Relaxed structures: C2/m Pt3Si(10-1) on Ia-3 La2O3(110)

2 cells of Pt3Si(10-1) on 1 of La2O3(110), with [1-11] along [1-1-1]; the film is strained by +2.2% and +0.9% in the plane and −0.9% along its normal. The learned potential PET-MAD placed the film on the substrate, for up to three pairs of terminations. DFT then relaxed up to 6 Å on each side of the interface, with the rest of the substrate held and the rest of the film rigid, and the same atoms of each slab alone.

The interface (40 La, 60 O, 60 Pt and 20 Si atoms), relaxed in r2SCAN+rVV10:
180
Lattice="9.8162 0 0 -3.2721 9.2548 0 0 0 46.08" pbc="T T F"
La 1.867 5.608 6.84
O 5.573 0.933 6.891
O 5.866 8.563 6.937
O 4.21 5.542 7.023
La -1.835 7.83 7.048
La 4.71 3.201 7.08
O -0.43 5.976 7.131
La 7.859 1.274 7.243
O 2.182 3.456 7.244
O 6.941 3.511 7.338
La 4.751 7.072 8.638
O -0.828 9.176 8.556
O 2.235 6.875 8.721
O -0.577 2.401 8.866
La -1.573 4.601 8.861
La 1.604 9.248 8.912
O 7.155 6.83 8.962
O 7.274 0.117 9.208
La 1.767 2.192 9.174
O 4.268 2.349 9.193
O 7.106 3.474 10.784
O 4.337 5.976 10.774
La -1.453 7.955 10.752
La 8.341 1.429 10.95
O -0.543 5.659 10.894
O 2.224 3.686 11.023
La 1.822 6.041 10.951
O 0.886 0.883 11.101
O 0.866 8.359 11.086
La 4.739 3.617 11.159
O 4.167 9.246 12.631
La 7.994 4.759 12.703
O -2.488 7.166 12.72
O 4.056 2.019 12.842
La 1.636 2.314 12.931
La 4.908 6.941 12.931
O -0.784 2.609 13.021
O 2.488 6.716 13.142
O 5.649 4.636 13.231
La 1.822 9.123 13.159
La 8.367 1.025 14.706
O 2.377 3.726 14.777
O -0.895 5.52 14.792
O 1.041 0.953 14.867
La 4.722 3.207 14.935
La -1.823 7.834 14.935
O 0.551 8.241 15.003
O 5.993 1.169 15.092
O 5.503 7.937 15.078
La 1.45 5.916 15.163
O 5.76 4.558 16.638
O 8.775 2.271 16.728
La 1.45 2.446 16.71
O 2.721 7.071 16.849
La 4.908 0 16.939
La -1.636 4.627 16.939
O 3.823 2.184 17.028
O -2.231 6.984 17.149
O 0.784 4.697 17.239
La 5.095 6.809 17.167
La 5.095 3.339 18.714
O 1.041 1.318 18.8
O 0.551 8.085 18.785
O 5.993 1.014 18.874
La 8.367 1.421 18.942
La 1.822 6.048 18.942
O 5.503 8.302 19.01
O 7.439 3.735 19.085
O 4.167 5.529 19.1
La -1.823 8.23 19.171
La 4.715 0.135 20.723
O 4.052 2.563 20.731
O 0.896 4.619 20.657
O 7.346 6.618 20.848
La 1.631 2.303 20.932
La 4.915 6.95 20.959
O 2.489 7.247 21.067
O 9.031 2.085 21.156
La -1.432 4.474 21.163
O -0.913 9.249 21.17
O 5.609 0.966 22.791
La 1.86 5.649 22.774
O 5.714 8.308 22.829
La 4.736 3.235 22.919
O 4.33 5.585 22.877
La -1.778 7.836 22.913
O 2.261 3.306 23.1
O 7.118 3.656 23.111
O -0.532 5.747 23.146
La 7.969 1.232 23.235
O 2.619 0.136 24.2
O -0.501 2.49 24.81
O 2.29 6.878 24.767
La 4.669 7.106 24.792
La -1.51 4.552 24.884
La 1.644 9.117 24.907
O 3.939 9.181 24.93
La 1.758 2.022 25.003
O 7.259 6.88 25.125
O 4.315 2.471 25.214
Si -2.348 7.174 26.728
Si 4.407 2.613 26.84
Pt -0.619 2.485 27.241
Pt 2.463 6.989 27.242
Pt -0.19 7.157 27.733
Pt -3.03 9.194 27.742
Pt 6.537 2.509 27.784
Pt 3.539 4.585 27.774
Pt 4.569 0.424 27.894
Pt 2.219 2.127 27.917
Pt 7.83 5.039 27.868
Pt 5.39 6.731 27.863
Pt 0.818 4.607 28.569
Pt 4.053 9.177 28.608
Si 5.687 4.517 28.796
Si -0.887 9.159 28.803
Si 2.739 7.334 29.442
Si -0.499 2.722 29.467
Pt 4.351 2.626 29.805
Pt -2.24 7.245 29.79
Pt 5.231 0.097 30.544
Pt 9.531 0.526 30.471
Pt 7.181 2.182 30.503
Pt 1.651 2.647 30.547
Pt -1.312 4.728 30.534
Pt 2.968 5.161 30.497
Pt 0.604 6.834 30.471
Pt 4.913 7.249 30.538
Pt 2.504 0.046 31.164
Pt 5.78 4.673 31.159
Si 7.432 0.043 31.551
Si 0.868 4.701 31.554
Si 4.42 2.749 32.115
Si -2.128 7.374 32.1
Pt -0.515 2.725 32.391
Pt 2.757 7.352 32.391
Pt 0.373 0.161 33.147
Pt 4.65 0.566 33.147
Pt 2.3 2.271 33.148
Pt 3.645 4.789 33.147
Pt 7.922 5.194 33.147
Pt 5.572 6.899 33.148
Pt 6.578 2.674 33.152
Pt 0.033 7.302 33.152
Pt 7.464 0.105 33.905
Pt 0.92 4.733 33.905
Si 2.545 0.112 34.233
Si 5.817 4.74 34.233
Si -0.469 2.777 34.742
Si 2.803 7.404 34.742
Pt 4.442 2.784 35.125
Pt -2.102 7.412 35.125
Pt 5.266 0.199 35.77
Pt -0.212 0.628 35.801
Pt 7.234 2.304 35.802
Pt 1.732 2.696 35.775
Pt -1.278 4.826 35.77
Pt 3.06 5.255 35.801
Pt 0.69 6.931 35.802
Pt 5.004 7.324 35.775
Pt 2.591 0.16 36.551
Pt 5.863 4.788 36.551
Si 7.446 0.092 36.764
Si 0.902 4.719 36.764
Si 4.484 2.845 37.502
Si -2.06 7.473 37.502
Pt -0.425 2.84 37.642
Pt 2.847 7.468 37.642
Pt 0.424 0.271 38.492
Pt 4.801 0.673 38.462
Pt 2.333 2.417 38.464
Pt 6.683 2.786 38.491
Pt 3.696 4.899 38.492
Pt -1.743 5.3 38.462
Pt 5.605 7.044 38.464
Pt 0.139 7.413 38.491
Pt 7.582 0.281 38.962
Pt 1.037 4.908 38.962
Si 2.625 0.213 39.287
Si 5.897 4.84 39.287

The strained slab of C2/m Pt3Si(10-1) alone (60 Pt and 20 Si atoms), relaxed in r2SCAN+rVV10:
80
Lattice="9.8162 0 0 -3.2721 9.2548 0 0 0 25.6" pbc="T T F"
Si 4.297 2.572 6.659
Si -2.247 7.2 6.659
Pt -0.639 2.534 7.017
Pt 2.633 7.162 7.017
Pt 0.219 0.001 7.468
Pt 4.586 0.355 7.498
Pt 2.11 2.107 7.499
Pt 6.503 2.498 7.47
Pt 3.491 4.628 7.468
Pt 7.858 4.983 7.498
Pt 5.382 6.734 7.499
Pt -0.041 7.125 7.47
Pt 0.804 4.573 8.308
Pt 4.076 9.201 8.308
Si 5.696 4.553 8.434
Si -0.848 9.18 8.434
Si -0.52 2.703 9.227
Si 2.752 7.33 9.227
Pt 4.329 2.62 9.41
Pt -2.215 7.248 9.411
Pt 5.186 0.107 10.173
Pt 9.52 0.492 10.153
Pt 7.138 2.176 10.156
Pt 1.675 2.589 10.176
Pt -1.358 4.735 10.173
Pt 2.976 5.12 10.153
Pt 0.594 6.803 10.156
Pt 4.947 7.217 10.176
Pt 2.488 0.013 10.811
Pt 5.76 4.641 10.811
Si 7.398 0.017 11.19
Si 0.854 4.644 11.19
Si 4.399 2.714 11.745
Si -2.145 7.341 11.745
Pt -0.532 2.694 12.036
Pt 2.74 7.321 12.036
Pt 0.355 0.13 12.792
Pt 4.632 0.535 12.792
Pt 2.283 2.24 12.793
Pt 6.56 2.643 12.797
Pt 3.627 4.757 12.792
Pt 7.904 5.162 12.792
Pt 5.555 6.867 12.793
Pt 0.016 7.27 12.797
Pt 7.447 0.074 13.55
Pt 0.903 4.702 13.55
Si 2.527 0.081 13.878
Si 5.8 4.708 13.878
Si -0.487 2.745 14.387
Si 2.785 7.373 14.387
Pt 4.425 2.753 14.77
Pt -2.119 7.38 14.77
Pt 5.248 0.168 15.415
Pt 9.586 0.597 15.447
Pt 7.216 2.272 15.447
Pt 1.714 2.665 15.42
Pt -1.296 4.795 15.415
Pt 3.042 5.224 15.447
Pt 0.672 6.9 15.447
Pt 4.986 7.293 15.42
Pt 2.573 0.129 16.196
Pt 5.845 4.756 16.196
Si 7.428 0.06 16.409
Si 0.884 4.688 16.409
Si 4.466 2.814 17.147
Si -2.078 7.441 17.147
Pt -0.443 2.809 17.287
Pt 2.829 7.436 17.287
Pt 0.406 0.24 18.137
Pt 4.783 0.642 18.107
Pt 2.315 2.385 18.109
Pt 6.665 2.755 18.136
Pt 3.678 4.867 18.137
Pt -1.761 5.269 18.107
Pt 5.587 7.013 18.109
Pt 0.121 7.382 18.136
Pt 7.564 0.25 18.607
Pt 1.02 4.877 18.607
Si 2.607 0.182 18.932
Si 5.879 4.809 18.932

The interface (40 La, 60 O, 60 Pt and 20 Si atoms), relaxed in r2SCAN+rVV10:
180
Lattice="9.8162 0 0 -3.2721 9.2548 0 0 0 46.08" pbc="T T F"
La 4.711 0.272 6.849
O 0.89 4.561 6.792
O 4.1 2.507 6.86
O 7.115 6.402 6.992
La 1.665 2.4 7.08
La 4.948 6.988 7.053
O 2.652 7.501 7.072
La -1.365 4.477 7.239
O -0.659 2.122 7.33
O 2.568 0.045 7.404
La 1.816 5.771 8.569
O 5.628 8.332 8.735
O 5.627 0.937 8.822
O 4.325 5.663 8.776
La -1.796 7.83 8.859
La 4.753 3.272 8.956
O 2.262 3.368 9.1
O 7.13 3.611 9.051
O -0.551 5.779 9.052
La 8.031 1.32 9.166
O 2.236 6.903 10.715
La 4.723 7.082 10.748
O -0.788 9.168 10.65
O -0.532 2.456 10.873
La 4.898 0.006 10.953
La -1.616 4.638 10.953
O 7.094 6.813 11.004
O 7.343 0.053 11.246
La 1.826 2.185 11.164
O 4.312 2.358 11.163
La -1.45 7.966 12.705
O 7.095 3.458 12.775
O 4.314 5.945 12.79
La 8.367 1.421 12.933
O -0.551 5.642 12.865
La 1.822 6.048 12.933
O 2.231 3.675 13.001
O 0.895 0.901 13.09
O 0.895 8.362 13.076
La 4.722 3.602 13.161
O 4.167 9.246 14.636
La 7.994 4.759 14.708
O -2.488 7.166 14.726
O 4.056 2.019 14.847
La 1.636 2.314 14.937
La 4.908 6.941 14.937
O -0.784 2.609 15.026
O 2.488 6.716 15.147
O 5.649 4.636 15.237
La 1.822 9.123 15.165
La 8.367 1.025 16.712
O 2.377 3.726 16.783
O -0.895 5.52 16.798
O 1.041 0.953 16.872
La 4.722 3.207 16.94
La -1.823 7.834 16.94
O 0.551 8.241 17.008
O 5.993 1.169 17.098
O 5.503 7.937 17.083
La 1.45 5.916 17.169
O 5.76 4.558 18.644
O 8.775 2.271 18.733
La 1.45 2.446 18.716
La 4.908 0 18.944
La -1.636 4.627 18.944
O 2.721 7.071 18.855
O 3.823 2.184 19.034
O 0.784 4.697 19.244
La 5.095 6.809 19.172
O -2.231 6.984 19.155
La 5.113 3.343 20.734
O 6.011 1.014 20.837
O 1.051 1.3 20.796
O 0.537 8.057 20.775
La 1.832 6.033 20.944
La 8.357 1.431 20.952
O 5.516 8.311 21.012
O 7.483 3.778 21.142
O 4.176 5.535 21.051
La -1.833 8.215 21.162
La 4.742 0.1 22.7
O 4.036 2.472 22.692
O 1.011 4.588 22.706
La 1.681 2.308 22.883
O 7.321 6.701 22.936
La 4.901 6.861 22.938
O 2.533 7.246 23.021
O -0.715 2.066 23.18
O 2.348 0.013 23.294
La -1.367 4.556 23.269
O 4.207 5.178 24.285
O 5.962 1.024 24.418
La 1.952 5.719 24.733
O -0.304 6.166 24.71
La 4.851 3.117 24.92
La -1.675 7.834 24.91
O 7.184 3.559 25.009
La 8.007 1.339 25.082
O 5.537 8.072 25.134
O 2.135 3.141 25.207
Si 5.31 7.763 26.734
Si 2.004 3.01 26.827
Pt 7.049 3.342 27.325
Pt 0.471 7.724 27.42
Pt 3.149 7.697 27.736
Pt 2.805 0.984 27.784
Pt -0.123 3.099 27.841
Pt 5.971 5.765 27.812
Pt 4.115 3.492 27.936
Pt 1.711 5.217 27.888
Pt -2.391 8.149 27.919
Pt 8.286 0.55 27.991
Pt 5.505 1.027 28.609
Pt -1.089 5.653 28.648
Si 0.653 1.087 28.855
Si 3.836 5.699 28.861
Si 6.784 2.883 29.504
Si 0.203 7.477 29.637
Pt 1.977 2.97 29.841
Pt 5.186 7.622 29.855
Pt 3.292 0.442 30.547
Pt 6.541 5.076 30.537
Pt 2.379 8.024 30.516
Pt 7.577 0.881 30.605
Pt 4.63 2.947 30.59
Pt -0.905 3.405 30.551
Pt 1.037 5.46 30.596
Pt -1.97 7.598 30.605
Pt 0.486 0.941 31.219
Pt 3.76 5.534 31.218
Si 5.39 0.895 31.613
Si -1.171 5.54 31.606
Si 1.848 2.846 32.158
Si 5.114 7.472 32.162
Pt 6.767 2.875 32.447
Pt 0.223 7.502 32.447
Pt 8.133 0.372 33.203
Pt 2.634 0.833 33.208
Pt -0.337 2.893 33.202
Pt 3.979 3.353 33.203
Pt 1.589 4.999 33.203
Pt 5.906 5.46 33.208
Pt 2.935 7.52 33.202
Pt -2.565 7.98 33.203
Pt 5.352 0.853 33.96
Pt -1.192 5.48 33.96
Si 0.433 0.861 34.288
Si 3.705 5.488 34.288
Si 6.733 2.815 34.797
Si 0.189 7.442 34.797
Pt 1.819 2.809 35.18
Pt 5.091 7.436 35.18
Pt 7.542 0.767 35.831
Pt 4.531 2.894 35.825
Pt 0.998 5.394 35.831
Pt -2.013 7.522 35.825
Pt 3.202 0.337 35.858
Pt -0.972 3.288 35.857
Pt 6.474 4.965 35.858
Pt 2.3 7.916 35.857
Pt 0.404 0.802 36.607
Pt 3.676 5.43 36.607
Si 5.359 0.875 36.82
Si -1.185 5.502 36.82
Si 1.775 2.749 37.558
Si 5.047 7.377 37.558
Pt 6.688 2.752 37.698
Pt 0.144 7.38 37.698
Pt 8.006 0.293 38.52
Pt 2.564 0.696 38.546
Pt -0.424 2.808 38.547
Pt 3.929 3.175 38.517
Pt 1.462 4.92 38.52
Pt 5.836 5.324 38.546
Pt 2.849 7.435 38.547
Pt -2.615 7.802 38.517
Pt 5.225 0.684 39.017
Pt -1.319 5.311 39.017
Si 0.365 0.752 39.343
Si 3.637 5.38 39.343
